Relaxed point defects in In7Ga5O18 (Cm)

Each is one defect in a periodic cell, named by the atoms that it adds and removes. Nearby atoms may have rearranged, and its site needn't be the most stable one. Unless it was free, the lattice is the bulk crystal's, which may come from another functional.

One interstitial In atom (Ga15In22O54, charge +3), loosely relaxed in r2SCAN:
91
Lattice="0 9.7743 0 -7.7672 4.8871 5.943 11.7951 0 5.9211" pbc="T T T"
Ga -1.389 6.504 1.247
Ga -1.309 9.714 1.272
O -0.191 1.404 1.421
O -0.42 8.093 1.429
O -0.277 5.044 1.456
In 1.937 1.559 1.764
In 1.844 4.958 1.796
In 1.701 8.118 1.881
In -0.674 3.211 2.24
O -2.764 3.242 2.539
O -2.695 9.822 2.515
O 3.903 1.649 2.581
O 3.867 4.872 2.578
O -2.754 6.455 2.555
O 3.831 8.126 2.583
O 1.446 3.279 3.302
O 1.691 9.772 3.275
O 1.585 6.507 3.368
In 3.617 3.228 4.082
In 3.648 6.563 4.102
In -2.821 8.119 4.068
In 3.728 9.747 4.08
In -2.913 11.401 4.147
In -2.958 4.923 4.183
O -0.746 11.696 4.214
O -0.711 4.826 4.33
O -0.726 8.016 4.314
O 5.693 3.095 4.433
O 5.753 6.673 4.427
O 5.836 9.775 4.522
In 0.186 9.839 4.644
Ga 6.703 1.6 4.676
In 6.613 4.878 4.711
Ga 0.21 6.456 4.653
Ga 6.753 8.181 4.752
Ga 0.317 3.35 4.87
O 3.223 4.897 5.311
O 10.416 9.758 5.316
O 3.145 11.355 5.326
O 9.82 3.255 5.432
O 9.84 6.492 5.406
O 3.297 8.17 5.431
O -3.015 9.752 5.397
O -3.163 13.034 5.408
O -3.159 6.557 5.452
O 0.674 6.47 6.441
O -5.602 11.451 6.434
O 7.34 1.763 6.469
O -5.529 4.776 6.5
O 7.293 8.127 6.508
O -5.722 8.158 6.471
O 0.82 3.261 6.576
O 0.753 9.838 6.561
Ga 8.516 3.222 6.651
O 7.253 4.61 6.688
Ga 3.685 4.94 7.071
Ga 3.686 11.323 7.065
O 4.521 3.247 7.189
Ga -2.548 6.539 7.179
Ga 3.912 8.144 7.154
Ga -2.577 9.762 7.186
Ga -2.661 13.031 7.178
O 4.797 6.457 7.305
O -1.731 4.871 7.446
O 4.795 9.815 7.38
O -1.718 11.417 7.401
O -1.662 8.158 7.457
In 0.467 8.143 7.735
In 0.367 4.903 7.838
In 6.937 9.785 7.768
In 6.902 6.519 7.859
In 0.367 11.405 7.879
In 6.209 3.295 8.3
O 2.501 4.912 8.495
O 2.561 8.157 8.463
O 2.504 11.371 8.496
O 6.875 8.204 9.311
O 0.379 9.733 9.304
O 6.814 11.334 9.326
O 6.74 4.984 9.386
O 0.313 6.52 9.355
O 0.316 13.063 9.38
In 2.415 6.568 9.961
In 2.469 9.767 10.014
O 4.637 12.853 10.046
In 2.425 12.967 9.973
O 4.501 6.797 10.172
O 4.569 9.776 10.37
Ga 5.538 8.223 10.641
Ga 5.479 11.323 10.704
In 5.078 4.972 10.833

One interstitial In atom (Ga15In22O54, charge +1), loosely relaxed in r2SCAN:
91
Lattice="0 9.7743 0 -7.7672 4.8871 5.943 11.7951 0 5.9211" pbc="T T T"
Ga -1.43 9.774 1.245
O -0.555 1.652 1.464
O -0.555 8.123 1.464
O -0.645 4.886 1.642
In 1.568 1.672 1.878
In 1.628 4.887 1.851
In 1.567 8.104 1.878
O 3.768 1.604 2.486
O -2.79 3.216 2.52
O 3.787 4.888 2.538
O -2.788 6.565 2.519
O 3.769 8.169 2.489
O -2.755 9.776 2.559
O 1.579 9.773 3.244
O 1.592 3.26 3.361
O 1.592 6.515 3.36
In -2.164 4.889 3.65
In 3.683 3.237 4.052
In 3.683 6.535 4.051
In -2.853 8.128 4.064
In 3.648 9.773 4.053
In -2.855 11.423 4.065
O 5.752 3.128 4.401
O 5.753 6.645 4.402
O -0.745 7.925 4.396
O -0.748 11.632 4.399
O 5.758 9.775 4.458
O -0.397 4.891 4.609
Ga 6.674 1.581 4.739
Ga 6.672 8.194 4.74
In 0.09 9.779 4.677
Ga 0.409 3.24 4.801
In 6.755 4.886 4.778
Ga 0.407 6.542 4.8
O 3.33 4.885 5.347
O 10.147 9.775 5.321
O 9.65 3.35 5.369
In -4.406 4.888 5.373
O -3.021 6.432 5.407
O 9.651 6.425 5.371
O 3.267 8.153 5.362
O -3.038 9.774 5.374
O 3.266 11.39 5.363
O -3.029 13.112 5.413
O -6.161 4.89 6.417
O 7.252 1.623 6.484
O -5.761 8.143 6.483
O 7.251 8.154 6.484
O 0.823 9.776 6.534
O -5.768 11.409 6.483
O 0.882 3.247 6.556
O 0.882 6.532 6.554
O 7.29 4.89 6.702
Ga 10.3 3.232 7.057
Ga 3.801 4.883 7.113
Ga 10.302 6.542 7.058
Ga 3.801 8.143 7.122
Ga 3.802 11.395 7.123
Ga -2.552 6.534 7.249
Ga -2.662 9.773 7.171
Ga -2.553 13.012 7.251
O 4.715 3.252 7.375
O 4.716 6.514 7.373
O -1.71 8.169 7.417
O 4.721 9.769 7.437
O -1.71 11.378 7.419
O -1.678 4.886 7.465
In 6.819 3.231 7.849
In 0.432 4.889 7.794
In 6.82 6.546 7.849
In 0.398 8.165 7.786
In 6.864 9.775 7.781
In 0.398 11.386 7.787
O 2.492 8.162 8.457
O 2.493 11.387 8.459
O 2.599 4.887 8.574
O 0.36 9.774 9.233
O 0.216 6.485 9.32
O 6.814 8.16 9.344
O 6.813 11.388 9.344
O 0.215 13.063 9.321
O 6.538 4.888 9.356
In 2.464 9.775 9.942
In 2.223 6.633 10.004
In 2.222 12.917 10.005
O 4.312 6.865 10.286
O 4.311 12.686 10.286
In 4.628 4.889 10.382
O 4.526 9.775 10.451
Ga 5.476 8.213 10.655
Ga 5.475 11.338 10.655

One interstitial In atom (Ga15In22O54, charge +2, atomic moments summing to 0.7 μB), loosely relaxed in r2SCAN:
91
Lattice="0 9.7743 0 -7.7672 4.8871 5.943 11.7951 0 5.9211" pbc="T T T"
Ga -1.445 9.774 1.241
O -0.556 1.645 1.462
O -0.556 8.129 1.462
O -0.65 4.886 1.654
In 1.564 1.669 1.878
In 1.633 4.887 1.855
In 1.563 8.108 1.879
O 3.76 1.595 2.474
O -2.785 3.219 2.525
O 3.786 4.887 2.534
O -2.783 6.56 2.525
O 3.76 8.179 2.474
O -2.757 9.775 2.561
O 1.563 9.774 3.241
O 1.588 3.259 3.361
O 1.587 6.516 3.36
In -2.127 4.889 3.621
In 3.682 6.535 4.05
In 3.682 3.238 4.051
In -2.856 8.125 4.066
In 3.645 9.774 4.05
In -2.855 11.427 4.066
O 5.753 3.127 4.393
O 5.752 6.648 4.395
O -0.751 7.922 4.396
O -0.751 11.635 4.398
O 5.755 9.775 4.46
O -0.398 4.89 4.63
Ga 6.675 1.579 4.74
Ga 6.673 8.196 4.742
In 0.08 9.779 4.681
Ga 0.414 3.237 4.807
In 6.75 4.887 4.779
Ga 0.411 6.544 4.806
O 3.325 4.886 5.345
O 10.152 9.775 5.317
O 9.654 3.351 5.37
In -4.402 4.887 5.365
O -3.024 6.42 5.41
O 9.655 6.424 5.37
O 3.264 8.153 5.357
O -3.03 9.776 5.37
O 3.264 11.392 5.357
O -3.027 13.127 5.413
O -6.137 4.889 6.41
O 7.256 1.621 6.486
O -5.769 8.142 6.486
O 7.255 8.154 6.487
O 0.812 9.776 6.535
O -5.774 11.409 6.487
O 0.882 3.246 6.561
O 0.881 6.532 6.559
O 7.291 4.889 6.706
Ga 10.302 3.225 7.053
Ga 3.799 4.884 7.11
Ga 10.304 6.547 7.053
Ga 3.8 8.144 7.119
Ga 3.8 11.395 7.119
Ga -2.661 9.774 7.171
Ga -2.547 6.532 7.256
Ga -2.548 13.015 7.256
O 4.717 3.253 7.374
O 4.717 6.514 7.373
O -1.714 8.167 7.408
O 4.722 9.77 7.437
O -1.715 11.381 7.41
O -1.681 4.887 7.469
In 6.817 3.229 7.844
In 0.434 4.888 7.798
In 6.818 6.547 7.844
In 0.397 8.165 7.791
In 6.86 9.775 7.783
In 0.397 11.385 7.791
O 2.495 8.161 8.457
O 2.495 11.387 8.458
O 2.612 4.887 8.583
O 0.359 9.775 9.236
O 0.215 6.484 9.319
O 0.214 13.064 9.32
O 6.545 4.888 9.365
O 6.819 8.154 9.351
O 6.819 11.396 9.351
In 2.465 9.774 9.938
In 2.224 6.636 10.001
In 2.222 12.914 10.001
O 4.317 6.862 10.292
O 4.315 12.688 10.293
In 4.62 4.888 10.38
O 4.529 9.775 10.455
Ga 5.475 8.212 10.657
Ga 5.474 11.337 10.656

O in place of one Ga atom (Ga14In21O55, charge +1, atomic moments summing to 1.7 μB), loosely relaxed in r2SCAN:
90
Lattice="0 9.7743 0 -7.7672 4.8871 5.943 11.7951 0 5.9211" pbc="T T T"
Ga -1.468 6.547 1.244
Ga -1.414 3.245 1.308
Ga -1.405 9.783 1.263
O -0.508 8.148 1.479
O -0.506 1.622 1.622
O -0.56 4.922 1.643
In 1.696 1.678 1.8
In 1.647 8.132 1.823
In 1.644 4.873 1.859
O 3.83 1.592 2.527
O 3.812 4.912 2.549
O -2.806 6.585 2.541
O 3.785 8.146 2.526
O -2.783 3.229 2.583
O -2.754 9.823 2.569
O 1.605 3.253 3.221
O 1.629 9.795 3.261
O 1.561 6.54 3.351
In 3.697 9.774 4.043
In 3.536 3.213 4.067
In -2.937 4.918 4.064
O -0.811 5.083 4.082
In 3.632 6.553 4.063
In -2.848 8.154 4.07
In -2.973 11.458 4.062
O 5.644 3.042 4.376
O 5.736 6.682 4.352
O -0.735 8.107 4.393
O 5.809 9.758 4.368
Ga 0.212 6.542 4.637
Ga 6.684 1.576 4.706
In 6.516 4.838 4.735
Ga 6.713 8.187 4.702
In 0.324 9.814 4.774
O -0.599 11.782 4.855
O 0.14 3.12 5.149
O 3.462 4.892 5.367
O -3.24 6.541 5.395
O 9.795 6.492 5.411
O 3.239 8.174 5.389
O -2.955 9.839 5.359
O 9.995 9.776 5.382
O 3.203 11.348 5.401
O -3.231 13.055 5.39
O 9.865 3.267 5.467
O 0.721 3.082 6.407
O 0.681 6.442 6.416
O -5.748 8.192 6.403
O 7.26 8.176 6.442
O 7.236 1.617 6.452
O -5.797 11.373 6.462
O -5.718 4.892 6.552
O 7.288 4.886 6.576
O 0.809 9.76 6.684
Ga -2.652 6.513 7.136
Ga 3.804 8.143 7.145
Ga 3.783 11.386 7.148
Ga -2.679 13.023 7.142
Ga 3.84 4.886 7.161
Ga -2.649 9.771 7.177
O -1.703 4.861 7.28
O 4.723 3.238 7.402
O 4.747 6.522 7.392
O -1.734 8.138 7.395
O 4.722 9.769 7.404
O -1.745 11.413 7.437
In 6.867 3.237 7.774
In 0.362 4.897 7.805
In 6.889 6.554 7.771
In 0.383 8.072 7.804
In 6.868 9.779 7.762
In 0.313 11.306 7.97
O 2.475 4.865 8.457
O 2.496 8.111 8.497
O 2.467 11.405 8.502
O 6.835 4.891 9.219
O 0.272 6.482 9.333
O 6.806 8.193 9.285
O 0.313 9.672 9.34
O 6.758 11.383 9.299
O 0.272 13.051 9.28
In 2.367 6.551 10.043
In 2.398 9.75 10.046
In 2.378 12.997 10.026
O 4.462 6.694 10.3
O 4.459 12.859 10.298
O 4.509 9.773 10.364
In 5.34 4.89 10.617
Ga 5.467 8.205 10.597
Ga 5.434 11.345 10.638

O in place of one Ga atom (Ga14In21O55, charge +3), loosely relaxed in r2SCAN:
90
Lattice="0 9.7743 0 -7.7672 4.8871 5.943 11.7951 0 5.9211" pbc="T T T"
Ga -1.456 6.506 1.246
Ga -1.549 3.396 1.286
Ga -1.57 9.629 1.252
O -0.531 8.119 1.504
O -0.523 4.909 1.587
In 1.659 4.886 1.814
O -0.652 1.583 1.898
In 1.776 1.643 1.876
In 1.632 8.133 1.871
O 3.845 4.914 2.495
O 3.773 8.156 2.543
O -2.868 9.687 2.544
O 3.835 1.606 2.583
O -2.849 3.299 2.581
O -2.771 6.473 2.591
O 1.624 3.284 3.249
O 1.572 9.764 3.325
O 1.586 6.465 3.37
O -0.838 11.391 3.377
In 3.684 6.54 4.045
In -2.985 11.425 3.999
In 3.617 3.249 4.094
In -3.006 4.875 4.095
In -2.868 8.068 4.083
In 3.63 9.768 4.121
O 5.69 3.114 4.42
O 5.755 6.662 4.376
O -0.743 7.836 4.367
O 5.782 9.781 4.415
In -0.05 9.768 4.608
O -0.504 4.751 4.662
In 6.668 4.871 4.737
Ga 6.686 8.2 4.71
Ga 6.667 1.6 4.753
Ga 0.437 6.526 4.799
O 0.135 3.56 4.929
O -2.545 9.828 5.296
O 3.34 4.913 5.379
O -3.193 6.473 5.434
O 9.773 6.502 5.411
O 3.255 8.129 5.404
O 9.966 9.804 5.397
O 3.235 11.403 5.409
O -3.1 13.008 5.385
O 9.81 3.28 5.462
O 0.718 3.498 6.142
O -5.749 8.144 6.447
O 7.208 1.616 6.502
O 7.244 8.154 6.456
O 0.64 9.876 6.486
O -5.767 11.404 6.471
O -5.79 4.899 6.581
O 7.342 4.88 6.61
O 0.823 6.522 6.559
Ga 3.79 4.909 7.164
Ga -2.636 6.524 7.189
Ga 3.809 8.132 7.156
Ga -2.551 9.795 7.17
Ga 3.804 11.41 7.15
Ga -2.678 13.05 7.177
O 4.695 3.274 7.407
O -1.711 4.883 7.388
O 4.731 6.513 7.444
O -1.708 8.138 7.415
O 4.695 9.775 7.429
O -1.69 11.467 7.403
In 6.804 3.247 7.788
In 6.879 6.534 7.785
In 0.414 8.196 7.773
In 6.809 9.752 7.777
In 0.329 5.007 7.93
In 0.37 11.397 7.863
O 2.459 4.883 8.502
O 2.498 8.167 8.503
O 2.449 11.453 8.453
O 6.781 4.889 9.253
O 6.798 8.147 9.342
O 0.366 9.769 9.257
O 6.753 11.37 9.327
O 0.249 13.071 9.259
O 0.254 6.576 9.387
In 2.336 6.58 10.029
In 2.427 9.781 10.031
In 2.353 13.009 10.026
O 4.426 12.852 10.318
O 4.395 6.703 10.414
O 4.52 9.774 10.395
In 5.283 4.891 10.633
Ga 5.443 8.189 10.631
Ga 5.424 11.361 10.658

O in place of one Ga atom (Ga14In21O55, charge -1), loosely relaxed in r2SCAN:
90
Lattice="0 9.7743 0 -7.7672 4.8871 5.943 11.7951 0 5.9211" pbc="T T T"
Ga -1.445 3.244 1.242
Ga -1.421 6.509 1.238
Ga -1.399 9.764 1.319
O -0.495 1.642 1.537
O -0.524 4.871 1.511
O -0.491 8.115 1.542
In 1.646 1.643 1.828
In 1.636 8.14 1.792
In 1.604 4.872 1.872
O 3.754 1.646 2.54
O 3.754 8.187 2.485
O -2.759 3.232 2.575
O 3.764 4.868 2.624
O -2.729 6.519 2.581
O -2.735 9.745 2.62
O 1.594 9.775 3.26
O 1.554 3.298 3.443
O 1.528 6.487 3.391
In 3.633 6.635 3.986
In 3.669 9.806 4.044
In -2.863 4.873 4.079
In -2.894 8.117 4.12
In -2.889 11.402 4.109
In 3.621 3.195 4.164
O 5.702 3.059 4.317
O 5.721 6.777 4.263
O -0.728 4.885 4.436
O -0.791 7.997 4.419
O -0.788 11.538 4.412
O 5.758 9.796 4.496
Ga 0.175 3.295 4.742
Ga 0.188 6.473 4.732
Ga 6.72 8.227 4.721
In 0.195 9.766 4.741
Ga 6.708 1.594 4.77
In 6.443 4.922 4.767
O 3.127 8.197 5.329
O 9.837 3.253 5.407
O 4.017 5.056 5.375
O -3.231 6.48 5.423
O 9.813 6.501 5.419
O -3.186 9.759 5.425
O 3.163 11.352 5.418
O -3.22 13.046 5.412
O 10.034 9.746 5.476
O 7.429 1.54 6.454
O 0.698 3.25 6.491
O -5.798 4.901 6.505
O 7.361 4.874 6.55
O 0.707 6.518 6.484
O 7.237 8.133 6.482
O -5.813 8.162 6.468
O -5.786 11.357 6.484
O 0.764 9.756 6.647
O 3.899 5.482 6.831
O 4.756 6.609 7.089
Ga 3.649 8.207 7.086
Ga -2.665 6.495 7.172
Ga -2.704 9.766 7.194
Ga 3.828 11.366 7.184
Ga -2.634 13.05 7.15
O 4.954 2.953 7.296
O -1.791 8.143 7.391
O 4.711 9.688 7.391
O -1.782 11.389 7.387
O -1.73 4.889 7.458
In 6.902 3.201 7.768
In 0.485 4.887 7.82
In 6.971 6.495 7.787
In 6.856 9.764 7.777
In 0.312 8.122 7.871
In 0.352 11.409 7.86
O 2.454 8.129 8.49
O 2.483 11.358 8.506
O 2.394 4.878 8.714
O 6.87 4.886 9.226
O 0.213 6.531 9.348
O 6.798 8.129 9.296
O 0.248 9.769 9.325
O 6.835 11.319 9.342
O 0.247 13.02 9.34
In 2.335 6.495 10.049
In 2.363 9.765 10.029
In 2.379 13.008 10.017
O 4.471 6.704 10.199
O 4.481 12.807 10.319
O 4.524 9.758 10.363
In 5.29 4.874 10.535
Ga 5.452 8.187 10.619
Ga 5.478 11.315 10.636

O in place of one Ga atom (Ga14In21O55, charge -3), loosely relaxed in r2SCAN:
90
Lattice="0 9.7743 0 -7.7672 4.8871 5.943 11.7951 0 5.9211" pbc="T T T"
Ga -1.395 3.26 1.218
Ga -1.395 6.491 1.212
Ga -1.406 9.783 1.223
O -0.495 8.14 1.415
O -0.492 1.628 1.513
O -0.444 4.883 1.465
In 1.673 1.662 1.689
In 1.643 8.189 1.738
In 1.723 4.914 1.828
O 3.769 1.648 2.523
O 3.719 8.167 2.532
O -2.661 3.228 2.582
O 3.902 4.873 2.573
O -2.695 6.527 2.555
O -2.717 9.765 2.571
O 1.618 9.851 3.139
O 1.576 6.493 3.309
O 1.576 3.299 3.353
In 3.663 6.504 4.003
In 3.679 9.821 4.004
In 3.639 3.244 4.078
In -2.711 4.886 4.105
In -2.835 8.127 4.107
In -2.787 11.415 4.09
O -0.753 8.006 4.287
O -0.605 4.94 4.394
O -0.69 11.571 4.385
O 5.694 3.053 4.548
O 5.766 9.754 4.518
Ga 0.255 3.337 4.701
In 6.647 4.857 4.723
Ga 0.333 6.578 4.735
O 5.657 6.678 4.675
In 0.285 9.759 4.684
Ga 6.742 1.554 4.787
Ga 6.698 8.185 4.823
O 3.142 8.178 5.28
O 9.751 3.314 5.445
O 3.417 4.916 5.441
O -3.117 6.501 5.439
O 9.858 6.467 5.374
O -2.976 9.784 5.444
O 9.959 9.783 5.36
O 3.163 11.36 5.389
O -3.09 13.03 5.422
O 1.697 8.264 5.491
O -5.801 4.905 6.364
O -5.666 8.229 6.446
O -5.744 11.425 6.435
O 7.413 1.606 6.491
O 0.694 3.263 6.494
O 7.35 8.127 6.532
O 7.394 4.865 6.579
O 0.389 6.379 6.551
O -0.177 9.823 6.666
Ga 3.882 11.326 7.132
Ga 3.873 4.8 7.235
Ga -2.603 6.507 7.196
Ga -2.299 9.767 7.168
Ga -2.703 13.042 7.19
O 4.797 3.171 7.367
O -1.813 4.852 7.549
O 4.891 9.908 7.476
O -1.726 8.052 7.654
In 0.515 8.115 7.726
O -1.817 11.517 7.713
In 6.956 3.226 7.798
In 6.953 6.49 7.823
In 6.882 9.773 7.812
In 0.357 11.45 7.849
In 0.321 4.837 7.886
O 4.967 5.924 8.141
O 2.473 11.403 8.426
O 2.449 4.814 8.493
O 2.412 8.12 8.587
O 7.098 4.796 9.311
O 0.327 9.824 9.27
O 0.242 6.432 9.383
O 6.858 8.143 9.367
O 6.904 11.412 9.362
O 0.244 13.018 9.421
In 2.362 6.583 10.009
In 2.455 9.731 9.951
In 2.387 12.988 10.024
O 4.493 12.921 10.249
In 5.335 5.038 10.311
O 4.573 9.852 10.394
O 4.391 6.824 10.645
Ga 5.485 8.276 10.63
Ga 5.505 11.434 10.6

O in place of one Ga atom (Ga14In21O55, charge +2, atomic moments summing to 0.9 μB), loosely relaxed in r2SCAN:
90
Lattice="0 9.7743 0 -7.7672 4.8871 5.943 11.7951 0 5.9211" pbc="T T T"
Ga -1.446 6.5 1.245
Ga -1.567 9.631 1.249
Ga -1.538 3.387 1.286
O -0.532 8.118 1.503
O -0.522 4.904 1.585
In 1.677 4.859 1.825
O -0.667 1.574 1.887
In 1.784 1.659 1.883
In 1.635 8.125 1.876
O 3.867 4.934 2.495
O 3.771 8.156 2.543
O -2.868 9.683 2.541
O 3.844 1.59 2.586
O -2.843 3.298 2.578
O -2.764 6.47 2.587
O 1.646 3.278 3.22
O 1.576 9.75 3.328
O 1.584 6.465 3.372
O -0.842 11.38 3.371
In 3.682 6.541 4.043
In -2.979 11.425 4.002
In 3.578 3.248 4.095
In -2.964 4.872 4.107
In -2.876 8.064 4.086
In 3.636 9.771 4.121
O 5.671 3.111 4.417
O 5.758 6.676 4.374
O -0.755 7.823 4.363
O 5.788 9.78 4.426
In -0.051 9.754 4.595
Ga 6.658 1.605 4.744
O -0.594 4.781 4.725
In 6.642 4.87 4.712
Ga 6.7 8.204 4.704
Ga 0.407 6.482 4.785
O 0.022 3.547 5.027
O -2.538 9.827 5.296
O 3.382 4.921 5.379
O -3.209 6.474 5.437
O 9.785 6.503 5.409
O 3.273 8.134 5.407
O 9.964 9.804 5.394
O 3.25 11.395 5.419
O -3.143 13.001 5.394
O 9.821 3.276 5.458
O 0.637 3.496 6.26
O -5.733 8.144 6.411
O 7.213 1.62 6.495
O 0.827 6.528 6.547
O 7.26 8.153 6.451
O 0.636 9.876 6.475
O -5.782 11.391 6.475
O -5.81 4.901 6.592
O 7.332 4.879 6.587
Ga 3.801 4.915 7.163
Ga -2.642 6.526 7.193
Ga 3.822 8.135 7.155
Ga -2.542 9.804 7.178
Ga 3.819 11.414 7.151
Ga -2.678 13.056 7.178
O 4.705 3.279 7.424
O -1.732 4.892 7.409
O -1.706 8.139 7.411
O 4.707 9.776 7.438
O -1.686 11.476 7.397
O 4.745 6.519 7.454
In 6.816 3.252 7.784
In 6.894 6.53 7.775
In 0.418 8.201 7.758
In 6.818 9.752 7.768
In 0.382 11.422 7.827
In 0.321 5.01 7.916
O 2.467 4.891 8.5
O 2.502 8.17 8.497
O 2.458 11.452 8.451
O 0.361 9.781 9.243
O 6.807 4.889 9.251
O 6.799 8.146 9.325
O 6.759 11.368 9.326
O 0.264 13.076 9.267
O 0.255 6.581 9.382
In 2.342 6.577 10.019
In 2.418 9.784 10.024
In 2.362 13.012 10.019
O 4.436 12.858 10.322
O 4.4 6.698 10.406
O 4.516 9.775 10.377
In 5.31 4.895 10.63
Ga 5.445 8.19 10.618
Ga 5.426 11.357 10.659

O in place of one Ga atom (Ga14In21O55, charge -2, atomic moments summing to 0.9 μB), loosely relaxed in r2SCAN:
90
Lattice="0 9.7743 0 -7.7672 4.8871 5.943 11.7951 0 5.9211" pbc="T T T"
Ga -1.415 3.26 1.224
Ga -1.408 6.493 1.205
Ga -1.428 9.787 1.213
O -0.509 8.146 1.438
O -0.504 1.626 1.516
O -0.467 4.884 1.502
In 1.643 1.665 1.705
In 1.687 4.911 1.834
In 1.627 8.191 1.756
O 3.749 1.682 2.492
O 3.878 4.848 2.537
O -2.68 3.222 2.587
O -2.695 6.528 2.56
O 3.74 8.172 2.574
O -2.719 9.762 2.571
O 1.639 9.829 3.195
O 1.562 3.294 3.363
O 1.595 6.505 3.359
In 3.748 9.888 3.94
In 3.708 6.461 3.951
In 3.629 3.249 4.094
In -2.747 4.868 4.097
In -2.814 8.124 4.076
In -2.826 11.415 4.089
O -0.705 7.991 4.319
O -0.644 4.909 4.428
O -0.725 11.577 4.375
O 5.705 3.057 4.497
O 5.791 9.759 4.506
O 5.675 6.685 4.644
Ga 0.248 3.314 4.71
Ga 0.284 6.498 4.729
In 0.239 9.79 4.675
Ga 6.745 1.563 4.802
In 6.643 4.86 4.773
Ga 6.721 8.187 4.816
O 3.264 8.212 5.303
O 9.95 9.79 5.349
O 9.758 3.309 5.44
O 3.454 4.929 5.426
O -3.13 6.504 5.404
O 9.858 6.47 5.369
O -2.951 9.769 5.419
O 3.174 11.348 5.373
O -3.14 13.025 5.431
O 1.938 8.304 5.476
O -5.803 4.906 6.4
O 7.399 1.609 6.505
O 0.692 3.259 6.494
O 0.548 6.431 6.538
O 7.344 8.124 6.53
O -5.684 8.228 6.457
O -5.752 11.428 6.464
O 7.421 4.859 6.608
O -0.063 9.787 6.663
Ga 3.871 11.316 7.131
Ga 3.87 4.809 7.237
Ga -2.644 6.514 7.158
Ga -2.357 9.761 7.155
Ga -2.697 13.042 7.186
O 4.783 3.167 7.343
O 4.865 9.877 7.446
O -1.812 4.873 7.516
O -1.747 8.056 7.596
O -1.824 11.487 7.658
In 6.93 3.224 7.818
In 6.947 6.495 7.836
In 6.867 9.764 7.811
In 0.338 4.856 7.859
In 0.418 8.099 7.857
In 0.356 11.44 7.855
O 4.962 5.942 8.125
O 2.472 11.395 8.432
O 2.453 4.815 8.493
O 2.394 8.134 8.562
O 7.068 4.795 9.318
O 0.306 9.827 9.293
O 0.234 6.437 9.381
O 6.857 8.154 9.365
O 6.873 11.398 9.366
O 0.242 13.028 9.396
In 2.459 9.73 9.95
In 2.379 6.59 9.996
In 2.385 12.991 10.013
In 5.328 5.038 10.344
O 4.49 12.925 10.26
O 4.568 9.852 10.423
O 4.395 6.827 10.637
Ga 5.49 8.276 10.636
Ga 5.491 11.434 10.623

O in place of one In atom (Ga15In20O55, charge +1), loosely relaxed in r2SCAN:
90
Lattice="0 9.7743 0 -7.7672 4.8871 5.943 11.7951 0 5.9211" pbc="T T T"
Ga -1.465 3.274 1.201
Ga -1.466 6.501 1.202
Ga -1.439 9.774 1.267
O -0.545 1.648 1.451
O -0.529 4.887 1.473
O -0.543 8.125 1.456
In 1.549 1.68 1.936
In 1.622 4.885 1.857
In 1.556 8.088 1.927
O 3.732 1.609 2.581
O -2.746 3.251 2.567
O 3.792 4.884 2.577
O -2.743 6.527 2.572
O 3.733 8.161 2.58
O -2.763 9.772 2.581
O 1.548 3.288 3.407
O 1.549 6.482 3.405
O 1.494 9.765 3.473
In 3.651 3.238 4.095
In -2.807 4.886 4.076
In 3.653 6.533 4.092
In -2.849 8.149 4.108
In 3.695 9.772 4.116
In -2.848 11.403 4.108
O 5.765 3.103 4.364
O 5.765 6.67 4.366
O -0.771 7.967 4.406
O -0.783 11.581 4.396
O -0.691 4.886 4.475
O 5.806 9.774 4.455
Ga 6.722 1.578 4.747
Ga 0.213 3.283 4.729
In 6.714 4.886 4.678
Ga 0.224 6.477 4.73
Ga 6.721 8.196 4.75
O 0.296 9.738 4.741
O 9.762 3.309 5.355
O 3.417 4.887 5.402
O -3.237 6.496 5.412
O 9.758 6.465 5.356
O 3.304 8.155 5.421
O -3.217 9.774 5.412
O 9.919 9.773 5.396
O 3.303 11.389 5.422
O -3.249 13.057 5.414
O 0.818 9.739 5.873
O 7.252 1.617 6.495
O 0.765 3.261 6.491
O 0.766 6.508 6.493
O -5.791 8.14 6.514
O 7.253 8.156 6.497
O -5.786 11.401 6.512
O 7.322 4.888 6.581
O -5.796 4.889 6.729
Ga 3.852 4.886 7.188
Ga -2.721 6.502 7.173
Ga 3.864 8.134 7.168
Ga -2.69 9.774 7.159
Ga 3.862 11.411 7.169
Ga -2.721 13.046 7.171
O 4.769 3.259 7.439
O -1.771 4.886 7.444
O 4.77 6.511 7.44
O -1.756 8.138 7.388
O -1.757 11.408 7.389
O 4.751 9.772 7.453
In 6.917 3.242 7.822
In 0.372 4.886 7.805
In 6.917 6.531 7.824
In 0.33 8.027 7.831
In 6.898 9.775 7.819
In 0.329 11.52 7.833
O 2.471 8.157 8.44
O 2.471 11.389 8.441
O 2.52 4.885 8.513
O 0.296 9.774 9.012
O 6.881 4.887 9.272
O 0.283 6.478 9.348
O 6.816 8.155 9.337
O 6.818 11.394 9.335
O 0.282 13.07 9.349
In 2.398 6.534 10.041
In 2.481 9.774 9.962
In 2.399 13.013 10.042
O 4.488 6.675 10.354
O 4.574 9.773 10.381
O 4.489 12.87 10.359
In 5.433 4.886 10.714
Ga 5.499 8.186 10.672
Ga 5.502 11.357 10.669
